Relaxed surfaces of Tl2GeO3 (P-1)

Miller indices refer to the conventional cell with roughly a = 7.8 Å, b = 8.2 Å, c = 9.1 Å, alpha = 109.9°, beta = 99.5°, gamma = 110.9°. A slab's termination, or an adsorbate's site, needn't be the most stable one. Unless it was free, the lattice is the bulk crystal's, which may come from another functional.

A (100) slab (8 Ge, 24 O and 16 Tl atoms), relaxed in r2SCAN:
48
Lattice="7.9737 0 0 -3.0857 8.4809 0 0 0 27.3076" pbc="T T F"
Tl 6.533 1.458 7.073
Tl 2.827 0.639 7.342
O -2.333 8.181 7.544
O 4.626 5.558 8.567
Tl 1.473 6.189 8.591
O 3.131 7.963 8.702
O 5.262 2.694 8.81
Ge 4.777 7.324 8.758
Ge 5.094 4.208 9.637
O 0.235 8.122 9.554
Tl 1.816 2.848 10.044
O -1.294 4.664 10.301
O -2.564 7.623 10.406
Tl 5.4 0.932 10.564
O 3.862 4.029 10.887
Ge -0.901 8.016 10.878
O 2.219 1.024 11.781
Tl 2.632 6.005 11.792
Ge -0.661 4.957 11.923
O 0.879 4.137 12
O -0.355 6.731 11.999
Tl 4.204 3.071 13.198
O 6.202 4.611 13.212
Tl 0.447 1.798 13.264
Tl 0.988 8.13 14.043
O 3.206 5.318 14.096
Tl 5.205 6.858 14.109
O 1.79 3.197 15.308
O 0.556 5.792 15.308
Ge 2.096 4.971 15.384
O 2.302 0.424 15.527
Tl -1.197 3.924 15.516
Ge 2.336 1.912 16.429
O 5.546 5.899 16.421
Tl 7.094 0.516 16.744
O 3.999 2.305 16.901
O 2.729 5.265 17.007
Tl -0.381 7.08 17.264
Ge 4.315 5.721 17.67
O 1.2 1.806 17.753
Ge 4.631 2.604 18.549
O 4.147 7.235 18.498
O 6.278 1.965 18.606
Tl -0.038 3.739 18.717
O 4.782 4.37 18.74
O 3.768 1.747 19.764
Tl 1.694 0.808 19.965
Tl 2.876 8.471 20.235

A (1-11) slab (8 Ge, 24 O and 16 Tl atoms), relaxed in r2SCAN:
48
Lattice="8.8974 0 0 0.6184 9.7691 0 0 0 23.7566" pbc="T T F"
Tl 4.826 1.716 7.008
Tl 2.282 9.496 7.054
Tl 8.239 3.201 7.618
Tl 3.554 5.45 7.602
O 6.306 4.572 7.856
O 6.876 1.211 8.009
O 2.032 7.354 8.051
O 4.428 9.688 8.221
O 8.135 6.768 8.332
O 5.299 6.994 8.785
Ge 6.711 5.89 8.902
Ge 0.666 7.456 9.115
O 9.322 9.223 9.35
Ge 7.223 0.451 9.533
Ge 5.008 8.637 9.467
O 6.58 9.13 10.138
O 6.916 5.232 10.515
Tl 1.783 1.044 10.604
Tl 5.378 3.134 10.566
O 7.563 1.662 10.737
O 0.957 6.731 10.664
O 3.884 8.479 10.792
Tl 0.295 4.28 11.011
Tl 3.321 6.063 11.054
Tl 6.402 6.085 12.702
Tl 0.531 7.868 12.746
O 1.542 0.717 13.02
O 5.839 3.67 12.965
O 8.766 5.417 13.093
Tl 7.322 1.335 13.152
O 2.807 6.916 13.242
Tl 4.345 9.014 13.19
O 3.143 3.018 13.619
Ge 1.882 1.928 14.224
Ge 4.715 3.511 14.29
O 0.401 2.925 14.407
Ge 9.057 4.692 14.642
Ge 3.012 6.258 14.854
O 4.424 5.154 14.972
O 1.588 5.38 15.424
O 5.296 2.46 15.536
O 2.228 1.168 15.748
O 7.691 4.794 15.705
O 3.417 7.576 15.901
Tl 1.484 8.947 16.139
Tl 6.169 6.698 16.155
Tl 4.279 0.663 16.749
Tl 7.441 2.652 16.703

A (010) slab (8 Ge, 24 O and 16 Tl atoms), relaxed in r2SCAN:
48
Lattice="7.741 0 0 1.4603 8.9059 0 0 0 26.3081" pbc="T T F"
Tl 8.212 6.087 6.865
Tl 1.419 0.26 7.105
O 6.502 4.512 7.442
O 5.793 1.66 7.522
O 6.555 7.712 7.454
O 0.768 2.424 7.705
Ge 6.89 2.938 8.09
Tl 4.886 6.091 8.266
Ge 5.031 0.293 8.357
O 3.369 0.758 8.684
Tl 2.827 3.207 8.658
O 6.615 3.111 9.845
O 7.461 8.854 9.821
Tl 2.135 0.037 10.809
O 1.602 2.517 10.762
Ge 7.703 2.872 11.219
Ge 5.844 0.21 11.557
Tl 5.846 6.049 11.826
Tl 1.724 6.081 11.845
O 4.238 0.738 12.015
Tl 3.621 3.169 12.045
O 7.08 1.406 12.059
O 7.5 4.222 12.304
O 7.727 7.676 12.445
O 3.487 7.694 13.863
O 2.254 2.242 14.004
O 2.674 5.058 14.249
Tl 6.133 3.296 14.263
O 5.516 5.727 14.293
Tl 0.29 0.383 14.463
Tl 3.908 0.415 14.482
Ge 3.91 6.254 14.751
Ge 2.051 3.592 15.089
O 8.152 3.948 15.546
Tl 7.619 6.428 15.499
O 3.139 3.354 16.463
O 3.753 6.516 16.487
O 6.385 5.707 17.624
Tl 6.927 3.258 17.65
Tl 4.868 0.374 18.042
Ge 4.723 6.172 17.951
Ge 2.865 3.527 18.218
O 1.245 4.041 18.603
O 3.962 4.805 18.786
O 3.252 1.953 18.866
O 4.659 7.658 18.854
Tl 8.335 6.205 19.203
Tl 1.543 0.378 19.443

A (001) slab (8 Ge, 24 O and 16 Tl atoms), relaxed in r2SCAN:
48
Lattice="7.741 0 0 -2.8639 7.4416 0 0 0 29.7996" pbc="T T F"
Tl 0.328 4.623 7.316
O 2.1 6.009 7.278
Tl 4.501 3.49 7.849
Ge 2.602 6.318 8.889
Tl -1.505 6.96 8.961
O 4.19 5.657 9.211
O 5.284 0.565 9.393
O 6.008 3.259 9.725
O 1.378 5.388 9.837
Ge 6.302 1.669 10.342
O 0.21 1.12 10.422
Tl 2.141 2.639 10.37
O -0.965 6.086 11.246
Tl 4.757 4.605 11.379
Ge 0.648 5.484 11.463
O 5.726 1.666 12.043
O 0.825 3.892 12.156
O 2.856 1.567 12.526
O 1.636 6.563 12.476
Tl 0.719 0.265 12.82
Ge 4.398 0.839 12.9
Tl 2.499 3.612 14.008
Tl -1.125 3.499 14.06
O 4.771 1.031 14.589
O 0.602 2.247 15.21
Tl 3.635 7.221 15.74
Tl 0.01 7.108 15.791
Ge 0.976 2.44 16.899
Tl 4.654 3.013 16.98
O 2.518 1.712 17.274
O 0.873 4.157 17.324
O 1.684 6.828 17.644
O -0.353 1.613 17.757
Ge 1.861 5.236 18.336
Tl -2.248 6.115 18.42
O 3.475 4.634 18.553
Tl 3.232 0.639 19.43
O 5.163 2.158 19.378
Ge 6.813 1.609 19.458
O 1.131 5.332 19.962
O 7.106 0.019 20.075
O 0.09 2.713 20.407
O -1.681 5.063 20.588
Tl 4.014 3.76 20.839
Ge -0.093 4.402 20.911
Tl -1.992 7.23 21.95
O 0.409 4.711 22.522
Tl 2.182 6.097 22.483
